Computed properties of AgAu5TaNbS8 (P-4m2)

This crystal was modelled from Ag6TaNbS8 (P-4m2; itself a constructed crystal) by replacing 83.3% of the Ag by Au in an ordered pattern.

How was it computed?
Our DFT code relaxed the cell in r2SCAN, with our DFT code's soft PAW datasets, plane waves to 500 eV, Gaussian smearing of 0.02 eV. That geometry also served for the hybrid HSE06 (VASP). A copy was also relaxed with PBEsol (our DFT code).

Computing times, on virtual CPUs of a shared AMD EPYC server
Method | k-points | One run
r2SCAN (our DFT code) | 3×3×4 | 58 s on 1 CPU
PBEsol (our DFT code) | 3×3×4 | 36 s on 1 CPU
r2SCAN-L (VASP) | 3×3×4 | not given
HSE06 (VASP) | 2×2×2 | not given
DD-r2SCANH (VASP) | 2×2×2 | not given
One run is the wall time to compute the 16-atom cell from scratch, at fixed geometry with those k-points, plus any analysis of its bands, orbitals and charges, which differs between methods. One run of DD-r2SCANH (VASP) leaves out the run for its permittivity.

The formation energy's elemental references include the S8 molecule.

What does the calculation predict?
Method | Band gap (eV) | Formation energy (eV/atom) | Volume per atom (Å³) | Bulk modulus (GPa)
r2SCAN | 0.81 | −0.441 | 26.27 | n/a
HSE06 | 1.55 | n/a | n/a | n/a
PBEsol | 0.56 | −0.384 | 25.26 | 40

In r2SCAN the gap is indirect; the valence edge is mainly S p and Au d; the conduction edge is mainly Au s and S s.

What is known of its stability?
At 0 K, r2SCAN finds a vibration that is very soft or unstable, though PBEsol finds no imaginary vibration at the zone centre.

Where are the atoms?
data_AgAu5TaNbS8
_symmetry_space_group_name_H-M 'P-4m2'
_symmetry_Int_Tables_number 115
_cell_length_a 8.367
_cell_length_b 8.367
_cell_length_c 6.004
_cell_angle_alpha 90
_cell_angle_beta 90
_cell_angle_gamma 90
loop_
_atom_site_label
_atom_site_fract_x
_atom_site_fract_y
_atom_site_fract_z
S1 0 0.2305 0.2733
S2 0.5 0.2715 0.2721
Nb1 0 0 0.5
Ag1 0 0 0
Au1 0.5 0.5 0
Au2 0.2486 0.2486 0.5
Ta1 0.5 0.5 0.5